Relaxed structures from a DFT study of AlHBr adsorbed on Al-terminated Al3Ta(110)

They can include metastable forms and reference structures, such as a clean host or a free molecule. Learned potentials proposed many of the starting structures, and made any amorphous part.

A slab (Al67BrHTa18), relaxed in rev-vdW-DF2 with the first 48 atoms held:
87
Lattice="10.8783 0 0 -2.7196 12.8247 0 0 0 25" pbc="T T F"
Al 1.36 2.138 6
Al 4.079 2.138 6
Al 6.799 2.138 6
Al 9.518 2.138 6
Al -1.36 6.412 6
Al 1.36 6.412 6
Al 4.079 6.412 6
Al 6.799 6.412 6
Al -1.36 10.687 6
Al 1.36 10.687 6
Al 4.079 10.687 6
Al 6.799 10.687 6
Al 0 0 7.36
Ta 2.72 0 7.36
Al 5.439 0 7.36
Ta 8.159 0 7.36
Ta 0 4.275 7.36
Al 2.72 4.275 7.36
Ta 5.439 4.275 7.36
Al 8.159 4.275 7.36
Al 0 8.55 7.36
Ta 2.72 8.55 7.36
Al 5.439 8.55 7.36
Ta 8.159 8.55 7.36
Al 1.36 2.138 8.72
Al 4.079 2.138 8.72
Al 6.799 2.138 8.72
Al 9.518 2.138 8.72
Al -1.36 6.412 8.72
Al 1.36 6.412 8.72
Al 4.079 6.412 8.72
Al 6.799 6.412 8.72
Al -1.36 10.687 8.72
Al 1.36 10.687 8.72
Al 4.079 10.687 8.72
Al 6.799 10.687 8.72
Ta 0 0 10.079
Al 2.72 0 10.079
Ta 5.439 0 10.079
Al 8.159 0 10.079
Al 0 4.275 10.079
Ta 2.72 4.275 10.079
Al 5.439 4.275 10.079
Ta 8.159 4.275 10.079
Ta 0 8.55 10.079
Al 2.72 8.55 10.079
Ta 5.439 8.55 10.079
Al 8.159 8.55 10.079
Al 1.362 2.139 11.414
Al 4.081 2.137 11.417
Al 6.798 2.135 11.41
Al 9.519 2.143 11.396
Al -1.361 6.413 11.413
Al 1.357 6.41 11.412
Al 4.077 6.414 11.412
Al 6.797 6.411 11.417
Al -1.358 10.685 11.411
Al 1.362 10.681 11.403
Al 4.082 10.684 11.432
Al 6.797 10.695 11.412
Ta 2.725 -0.001 12.783
Ta 8.168 0.014 12.79
Ta 0.003 4.28 12.789
Ta 5.435 4.279 12.789
Ta 2.703 8.546 12.787
Ta 8.155 8.549 12.78
Al 0.017 0.001 12.975
Al 2.72 4.274 13.011
Al 8.16 4.286 13.02
Al -0.015 8.54 12.999
Al 5.434 8.545 13.023
Al 2.72 12.79 12.986
Al 6.771 2.174 14.04
Al 9.548 2.165 14.023
Al 1.358 6.418 14.05
Al 1.313 10.668 14.03
Al 6.822 10.655 14.037
Al 1.37 2.137 14.055
Al 4.076 2.13 14.06
Al 4.076 6.415 14.055
Al 6.798 6.413 14.057
Al 9.514 6.412 14.056
Al -1.367 10.688 14.056
Al 4.006 10.589 14.177
Al 5.185 12.579 15.399
H 4.089 11.265 15.83
Br 8.695 0.504 17.42

A slab (Al67BrHTa18), relaxed in rev-vdW-DF2 with the first 48 atoms held:
87
Lattice="10.8783 0 0 -2.7196 12.8247 0 0 0 25" pbc="T T F"
Al 1.36 2.138 6
Al 4.079 2.138 6
Al 6.799 2.138 6
Al 9.518 2.138 6
Al -1.36 6.412 6
Al 1.36 6.412 6
Al 4.079 6.412 6
Al 6.799 6.412 6
Al -1.36 10.687 6
Al 1.36 10.687 6
Al 4.079 10.687 6
Al 6.799 10.687 6
Al 0 0 7.36
Ta 2.72 0 7.36
Al 5.439 0 7.36
Ta 8.159 0 7.36
Ta 0 4.275 7.36
Al 2.72 4.275 7.36
Ta 5.439 4.275 7.36
Al 8.159 4.275 7.36
Al 0 8.55 7.36
Ta 2.72 8.55 7.36
Al 5.439 8.55 7.36
Ta 8.159 8.55 7.36
Al 1.36 2.138 8.72
Al 4.079 2.138 8.72
Al 6.799 2.138 8.72
Al 9.518 2.138 8.72
Al -1.36 6.412 8.72
Al 1.36 6.412 8.72
Al 4.079 6.412 8.72
Al 6.799 6.412 8.72
Al -1.36 10.687 8.72
Al 1.36 10.687 8.72
Al 4.079 10.687 8.72
Al 6.799 10.687 8.72
Ta 0 0 10.079
Al 2.72 0 10.079
Ta 5.439 0 10.079
Al 8.159 0 10.079
Al 0 4.275 10.079
Ta 2.72 4.275 10.079
Al 5.439 4.275 10.079
Ta 8.159 4.275 10.079
Ta 0 8.55 10.079
Al 2.72 8.55 10.079
Ta 5.439 8.55 10.079
Al 8.159 8.55 10.079
Al 1.359 2.134 11.421
Al 4.076 2.135 11.401
Al 6.795 2.137 11.41
Al 9.521 2.143 11.4
Al -1.359 6.417 11.397
Al 1.357 6.41 11.421
Al 4.078 6.412 11.417
Al 6.796 6.415 11.413
Al -1.362 10.69 11.415
Al 1.362 10.688 11.413
Al 4.079 10.683 11.411
Al 6.797 10.685 11.413
Ta 2.728 0.009 12.785
Ta -0.011 4.263 12.804
Ta 5.434 4.274 12.783
Ta 2.718 8.553 12.789
Ta 8.152 8.556 12.783
Ta 5.436 12.815 12.783
Al 0.01 0.006 13.026
Al 2.719 4.254 12.986
Al 8.137 4.286 12.973
Al 5.434 8.55 13.011
Al 0 8.567 13.016
Al 2.725 12.815 12.999
Al 4.107 2.122 14.024
Al 9.469 2.085 14.012
Al 9.485 6.469 14.023
Al 1.405 2.104 14.135
Al 6.79 2.137 14.056
Al 1.372 6.439 14.061
Al 4.074 6.405 14.061
Al 6.779 6.416 14.055
Al -1.359 10.697 14.057
Al 1.354 10.696 14.053
Al 4.075 10.684 14.051
Al 6.8 10.689 14.053
Al -0.244 4.226 15.47
H 9.706 4.792 16.647
Br 1.354 2.744 16.674

A slab (Al67BrHTa18), relaxed in rev-vdW-DF2 with the first 48 atoms held:
87
Lattice="10.8783 0 0 -2.7196 12.8247 0 0 0 25" pbc="T T F"
Al 1.36 2.138 6
Al 4.079 2.138 6
Al 6.799 2.138 6
Al 9.518 2.138 6
Al -1.36 6.412 6
Al 1.36 6.412 6
Al 4.079 6.412 6
Al 6.799 6.412 6
Al -1.36 10.687 6
Al 1.36 10.687 6
Al 4.079 10.687 6
Al 6.799 10.687 6
Al 0 0 7.36
Ta 2.72 0 7.36
Al 5.439 0 7.36
Ta 8.159 0 7.36
Ta 0 4.275 7.36
Al 2.72 4.275 7.36
Ta 5.439 4.275 7.36
Al 8.159 4.275 7.36
Al 0 8.55 7.36
Ta 2.72 8.55 7.36
Al 5.439 8.55 7.36
Ta 8.159 8.55 7.36
Al 1.36 2.138 8.72
Al 4.079 2.138 8.72
Al 6.799 2.138 8.72
Al 9.518 2.138 8.72
Al -1.36 6.412 8.72
Al 1.36 6.412 8.72
Al 4.079 6.412 8.72
Al 6.799 6.412 8.72
Al -1.36 10.687 8.72
Al 1.36 10.687 8.72
Al 4.079 10.687 8.72
Al 6.799 10.687 8.72
Ta 0 0 10.079
Al 2.72 0 10.079
Ta 5.439 0 10.079
Al 8.159 0 10.079
Al 0 4.275 10.079
Ta 2.72 4.275 10.079
Al 5.439 4.275 10.079
Ta 8.159 4.275 10.079
Ta 0 8.55 10.079
Al 2.72 8.55 10.079
Ta 5.439 8.55 10.079
Al 8.159 8.55 10.079
Al 1.355 2.134 11.412
Al 4.081 2.134 11.398
Al 6.797 2.141 11.421
Al 9.515 2.136 11.417
Al 1.357 6.413 11.411
Al 4.08 6.408 11.399
Al 6.796 6.417 11.422
Al 9.515 6.415 11.4
Al -1.361 10.688 11.411
Al 1.357 10.688 11.41
Al 4.08 10.689 11.417
Al 6.798 10.688 11.416
Ta -0.009 4.275 12.783
Ta 5.426 4.29 12.805
Ta 8.165 8.544 12.786
Ta 2.714 8.555 12.78
Ta -0.009 12.817 12.784
Ta 5.436 12.823 12.789
Al 2.694 4.264 12.973
Al 8.156 4.296 12.986
Al 5.445 8.544 13.025
Al 0.004 8.559 12.998
Al 2.719 12.811 13.014
Al 8.15 12.821 13.014
Al 4.042 2.081 14.023
Al -1.336 6.429 14.024
Al 4.024 6.463 14.012
Al -1.37 10.678 14.049
Al 1.338 2.133 14.055
Al 6.807 2.112 14.063
Al 9.512 2.144 14.061
Al 1.345 6.413 14.056
Al 6.843 6.448 14.138
Al 1.355 10.689 14.053
Al 4.077 10.686 14.057
Al 6.795 10.679 14.058
Al 5.195 4.33 15.472
H 4.288 3.764 16.665
Br 6.799 5.825 16.669

A slab (Al67BrHTa18), relaxed in rev-vdW-DF2 with the first 48 atoms held:
87
Lattice="10.8783 0 0 -2.7196 12.8247 0 0 0 25" pbc="T T F"
Al 1.36 2.138 6
Al 4.079 2.138 6
Al 6.799 2.138 6
Al 9.518 2.138 6
Al -1.36 6.412 6
Al 1.36 6.412 6
Al 4.079 6.412 6
Al 6.799 6.412 6
Al -1.36 10.687 6
Al 1.36 10.687 6
Al 4.079 10.687 6
Al 6.799 10.687 6
Al 0 0 7.36
Ta 2.72 0 7.36
Al 5.439 0 7.36
Ta 8.159 0 7.36
Ta 0 4.275 7.36
Al 2.72 4.275 7.36
Ta 5.439 4.275 7.36
Al 8.159 4.275 7.36
Al 0 8.55 7.36
Ta 2.72 8.55 7.36
Al 5.439 8.55 7.36
Ta 8.159 8.55 7.36
Al 1.36 2.138 8.72
Al 4.079 2.138 8.72
Al 6.799 2.138 8.72
Al 9.518 2.138 8.72
Al -1.36 6.412 8.72
Al 1.36 6.412 8.72
Al 4.079 6.412 8.72
Al 6.799 6.412 8.72
Al -1.36 10.687 8.72
Al 1.36 10.687 8.72
Al 4.079 10.687 8.72
Al 6.799 10.687 8.72
Ta 0 0 10.079
Al 2.72 0 10.079
Ta 5.439 0 10.079
Al 8.159 0 10.079
Al 0 4.275 10.079
Ta 2.72 4.275 10.079
Al 5.439 4.275 10.079
Ta 8.159 4.275 10.079
Ta 0 8.55 10.079
Al 2.72 8.55 10.079
Ta 5.439 8.55 10.079
Al 8.159 8.55 10.079
Al 1.357 2.139 11.412
Al 4.078 2.136 11.417
Al 6.798 2.138 11.413
Al 9.516 2.135 11.412
Al -1.358 6.407 11.403
Al 1.362 6.409 11.431
Al 4.077 6.421 11.412
Al 6.8 6.41 11.411
Al -1.358 10.687 11.417
Al 1.358 10.684 11.41
Al 4.08 10.693 11.397
Al 6.8 10.689 11.414
Ta 2.716 0.004 12.79
Ta 8.161 0.005 12.789
Ta -0.016 4.271 12.787
Ta 5.435 4.274 12.78
Ta 8.163 8.549 12.783
Ta 2.728 8.564 12.79
Al 5.44 0.011 13.02
Al 2.714 4.271 13.024
Al 8.144 4.266 12.999
Al -0.001 8.516 12.985
Al 5.455 8.551 12.976
Al -2.719 12.823 13.011
Al 9.516 2.143 14.05
Al 4.102 6.38 14.038
Al 9.472 6.393 14.03
Al 1.332 10.724 14.04
Al 4.108 10.715 14.023
Al 1.356 2.14 14.055
Al 4.078 2.138 14.057
Al 6.795 2.137 14.056
Al 6.792 6.413 14.056
Al -1.363 10.679 14.06
Al 6.808 10.687 14.055
Al 1.287 6.319 14.175
Al 2.467 8.307 15.398
H 1.368 6.995 15.83
Br 3.265 9.069 17.412
